Relaxed structures from a DFT study of the aqueous cleavage of the Si-O bond of Si(OH)3-OSi(OH)3 (a cluster model of SiO2) by HF2⁻; 4 further explicit waters

They can include metastable forms and fragments. Learned potentials proposed many of the starting structures.

The reactants' complex (2 F, 15 H, 11 O and 2 Si atoms, charge -1, singlet), relaxed in B3LYP-D4 in a continuum of water:
30
pbc="F F F"
O -0.239 2.102 1.559
Si -1.14 1.438 0.375
O -1.767 2.701 -0.437
O -2.356 0.506 0.949
O -0.187 0.517 -0.589
Si -0.099 -0.599 -1.776
O 1.441 -1.082 -1.941
O -1.167 -1.794 -1.482
O -0.584 0.029 -3.221
F 0.824 -1.798 2.329
F 1.165 0.364 2.994
O -2.62 1.973 -2.909
O -1.557 -2.089 1.184
O 3.304 0.922 1.385
O 2.733 -1.572 0.316
H 0.266 1.486 2.14
H -2.128 2.51 -1.342
H -2.158 -0.448 1.115
H 1.955 -1.279 -1.102
H -1.348 -2.011 -0.533
H 0.086 0.446 -3.784
H 0.977 -0.732 2.67
H -2.518 2.677 -3.569
H -1.942 1.302 -3.146
H -0.689 -2.064 1.658
H -2.076 -2.797 1.594
H 2.591 0.812 2.051
H 4.122 0.985 1.9
H 2.052 -1.81 0.979
H 3.058 -0.695 0.632

The products' complex (2 F, 15 H, 11 O and 2 Si atoms, charge -1, singlet), relaxed in B3LYP-D4 in a continuum of water:
30
pbc="F F F"
O 1.232 1.523 -1.459
Si 0.107 2.155 -0.446
O -0.415 3.638 -0.906
O 0.784 2.327 1.032
O -1.231 1.223 -0.434
Si 0.893 -1.435 1.898
O 0.547 -2.162 0.498
O -0.356 -1.07 2.854
O 1.839 -0.117 1.713
F 1.742 -2.535 2.72
F -1.097 -1.22 -1.22
O -3.257 -1.895 0.169
O -2.453 0.163 1.848
O 3.4 0.204 -0.39
O 0.431 -0.344 -3.171
H 0.933 0.896 -2.18
H 0.2 4.384 -0.846
H 1.177 1.509 1.416
H -0.09 -1.774 -0.173
H -1.153 -0.577 2.487
H 2.501 -0.099 0.959
H -1.184 0.279 -0.768
H -3.101 -2.769 0.556
H -2.468 -1.723 -0.404
H -2.858 -0.583 1.343
H -2.058 0.716 1.139
H 3.556 -0.596 -0.915
H 2.693 0.696 -0.872
H -0.116 -0.044 -3.913
H -0.199 -0.771 -2.535

An intermediate (2 F, 15 H, 11 O and 2 Si atoms, charge -1, singlet), relaxed in B3LYP-D4 in a continuum of water:
30
pbc="F F F"
O -2.065 -2.143 0.402
Si -0.543 -1.582 0.208
O 0.136 -2.329 -1.077
O 0.345 -1.943 1.538
O -0.579 0.027 0.01
Si -0.227 1.348 -0.911
O 1.12 1.759 0.223
O -0.974 2.793 -0.544
O 0.898 1.232 -2.153
F -1.513 0.957 -2.049
F 0.581 2.035 2.519
O -0.072 -0.342 3.644
O 2.462 -1.101 -1.811
O -3.568 -0.712 -1.367
O 2.786 -0.447 0.896
H -2.72 -1.722 -0.211
H 1.002 -1.966 -1.399
H 0.16 -1.402 2.355
H 1.658 2.514 -0.06
H -1.803 2.935 -1.024
H 0.494 1.09 -3.023
H 0.815 1.924 1.488
H -1.005 -0.301 3.902
H 0.13 0.545 3.268
H 2.029 -0.25 -2.043
H 2.77 -0.946 -0.889
H -3.829 -1.2 -2.162
H -2.872 -0.087 -1.668
H 2.283 0.373 0.698
H 2.104 -1.056 1.241

An intermediate (2 F, 15 H, 11 O and 2 Si atoms, charge -1, singlet), relaxed in B3LYP-D4 in a continuum of water:
30
pbc="F F F"
O 2.72 1.194 0.401
Si 1.492 0.668 -0.529
O 2.062 0.003 -1.895
O 0.468 1.879 -0.912
O 0.668 -0.483 0.362
Si 0.779 -1.038 2.214
O -0.108 -2.379 1.842
O 0.008 0.403 2.572
O 2.437 -0.998 1.991
F 0.908 -1.496 3.835
F -0.887 -1.934 -0.74
O -1.513 1.867 0.888
O -2.787 0.017 -0.823
O -1.449 1.195 -2.972
O 0.017 -1.169 -3.198
H 2.974 0.531 1.081
H 1.384 -0.441 -2.481
H -0.269 2.042 -0.262
H -0.476 -2.46 0.939
H -0.136 0.547 3.519
H 2.944 -1.2 2.791
H -0.022 -1.089 -0.184
H -1.031 1.368 1.596
H -1.893 2.65 1.313
H -2.171 -0.748 -0.769
H -2.438 0.657 -0.166
H -2.042 0.803 -2.287
H -0.735 1.587 -2.431
H -0.541 -0.361 -3.289
H -0.36 -1.612 -2.405
